Relaxed surfaces of Cr2Ga (I4/mmm)

Miller indices refer to the conventional cell with roughly a = 3.0 Å, c = 8.8 Å. A slab's termination, or an adsorbate's site, needn't be the most stable one. Unless it was free, the lattice is the bulk crystal's, which may come from another functional.

A (110) slab (20 Cr and 10 Ga atoms), relaxed in r2SCAN:
30
Lattice="4.2935 0 0 0 8.8317 0 0 0 22.8671" pbc="T T F"
Ga 0 0 6.971
Ga 2.147 4.416 6.971
Cr 2.147 1.524 7.143
Cr 0 2.892 7.143
Cr 0 5.94 7.143
Cr 2.147 7.308 7.143
Ga 2.147 0 9.272
Cr 0 1.524 9.274
Cr 2.147 2.891 9.274
Ga 0 4.416 9.272
Cr 2.147 5.94 9.274
Cr 0 7.307 9.274
Ga 0 0 11.434
Cr 2.147 1.518 11.434
Cr 0 2.898 11.434
Ga 2.147 4.416 11.434
Cr 0 5.934 11.434
Cr 2.147 7.314 11.434
Ga 2.147 0 13.596
Cr 0 1.524 13.593
Cr 2.147 2.891 13.593
Ga 0 4.416 13.596
Cr 2.147 5.94 13.593
Cr 0 7.307 13.593
Cr 2.147 1.524 15.724
Cr 0 2.892 15.724
Cr 0 5.94 15.724
Cr 2.147 7.308 15.724
Ga 0 0 15.896
Ga 2.147 4.416 15.896

A (001) slab (8 Cr and 4 Ga atoms, net moment 0.1 μB), relaxed in r2SCAN with the first 6 atoms held:
12
Lattice="3.036 0 0 0 3.036 0 0 0 30.4216" pbc="T T F"
Cr 1.518 1.518 11.556
Cr 0 0 12.928
Ga 1.518 1.518 14.45
Cr 0 0 15.972
Cr 1.518 1.518 17.344
Ga 0 0 18.866
Cr 0 0 7.056
Cr 1.518 1.518 8.445
Ga 0 0 10.016
Cr 1.518 1.518 20.371
Cr 0 0 21.798
Ga 1.518 1.518 23.152

A (103) slab (20 Cr and 10 Ga atoms), relaxed in r2SCAN:
30
Lattice="3.036 0 0 0 12.6868 0 0 0 22.8055" pbc="T T F"
Cr 0 4.271 7.033
Cr 1.518 10.614 7.033
Ga 0 0.06 7.161
Cr 1.518 2.197 7.159
Ga 1.518 6.404 7.161
Cr 0 8.541 7.159
Cr 0 2.036 9.21
Ga 1.518 4.22 9.208
Cr 1.518 8.38 9.21
Ga 0 10.564 9.208
Cr 1.518 0.02 9.41
Cr 0 6.364 9.41
Ga 1.518 1.984 11.403
Cr 0 4.126 11.393
Cr 1.518 6.186 11.412
Ga 0 8.328 11.403
Cr 1.518 10.469 11.393
Cr 0 12.529 11.412
Cr 1.518 3.948 13.396
Cr 0 10.291 13.396
Cr 0 1.932 13.595
Ga 0 6.092 13.597
Cr 1.518 8.276 13.595
Ga 1.518 12.435 13.597
Cr 1.518 1.771 15.646
Ga 0 3.908 15.644
Cr 0 8.115 15.646
Ga 1.518 10.252 15.644
Cr 1.518 6.041 15.773
Cr 0 12.385 15.773

A (105) slab (28 Cr and 14 Ga atoms), relaxed in r2SCAN:
42
Lattice="3.036 0 0 0 17.5622 0 0 0 24.9672" pbc="T T F"
Ga 0 17.513 7.207
Cr 1.518 2.041 7.616
Cr 0 10.789 7.651
Cr 0 4.084 8.017
Cr 1.518 12.855 8.049
Ga 1.518 6.155 8.64
Ga 0 14.999 8.591
Cr 0 8.225 9.192
Cr 1.518 16.983 9.274
Cr 0 1.453 9.615
Cr 1.518 10.238 9.612
Ga 1.518 3.574 10.12
Ga 0 12.34 10.186
Cr 0 5.614 10.827
Cr 1.518 14.419 10.77
Cr 1.518 7.599 11.143
Cr 0 16.391 11.193
Ga 1.518 0.906 11.717
Ga 0 9.691 11.699
Cr 0 2.988 12.223
Cr 1.518 11.775 12.28
Cr 1.518 4.986 12.744
Cr 0 13.761 12.687
Ga 0 7.068 13.25
Ga 1.518 15.846 13.268
Cr 0 0.375 13.824
Cr 1.518 9.145 13.774
Cr 1.518 2.36 14.141
Cr 0 11.117 14.196
Ga 0 4.4 14.847
Ga 1.518 13.196 14.781
Cr 1.518 6.521 15.352
Cr 0 15.298 15.355
Cr 0 8.553 15.693
Cr 1.518 17.312 15.775
Ga 0 1.819 16.327
Ga 1.518 10.537 16.376
Cr 0 12.681 16.918
Cr 1.518 3.891 16.951
Cr 1.518 14.747 17.315
Cr 0 5.933 17.352
Ga 1.518 8.024 17.76

A (001) slab (32 Cr and 16 Ga atoms, net moment 2.3 μB), relaxed in r2SCAN:
48
Lattice="3.036 0 0 0 12.144 0 0 0 31.9434" pbc="T T F"
Ga 0 9.144 7.173
Ga 0 12.108 7.173
Cr 1.518 1.556 8.588
Cr 1.518 4.554 8.59
Cr 1.518 7.552 8.588
Cr 1.518 10.626 8.673
Cr 0 0.011 10.026
Cr 0 3.045 9.999
Cr 0 6.063 9.999
Cr 0 9.097 10.026
Ga 1.518 1.539 11.545
Ga 1.518 7.569 11.545
Ga 1.518 10.626 11.544
Ga 1.518 4.554 11.579
Cr 0 0.003 13.075
Cr 0 3.033 13.104
Cr 0 6.075 13.104
Cr 0 9.105 13.075
Cr 1.518 10.626 14.447
Cr 1.518 1.517 14.452
Cr 1.518 4.554 14.454
Cr 1.518 7.591 14.452
Ga 0 -0.001 15.97
Ga 0 3.037 15.973
Ga 0 6.071 15.973
Ga 0 9.109 15.97
Cr 1.518 1.519 17.491
Cr 1.518 4.554 17.497
Cr 1.518 7.589 17.491
Cr 1.518 10.626 17.489
Cr 0 0.003 18.839
Cr 0 9.105 18.839
Cr 0 3.033 18.868
Cr 0 6.075 18.868
Ga 1.518 1.497 20.399
Ga 1.518 4.554 20.4
Ga 1.518 7.611 20.399
Ga 1.518 10.626 20.365
Cr 0 3.025 21.918
Cr 0 6.083 21.918
Cr 0 9.117 21.945
Cr 0 12.135 21.945
Cr 1.518 4.554 23.27
Cr 1.518 1.48 23.356
Cr 1.518 7.628 23.356
Cr 1.518 10.626 23.353
Ga 0 3.072 24.77
Ga 0 6.036 24.77
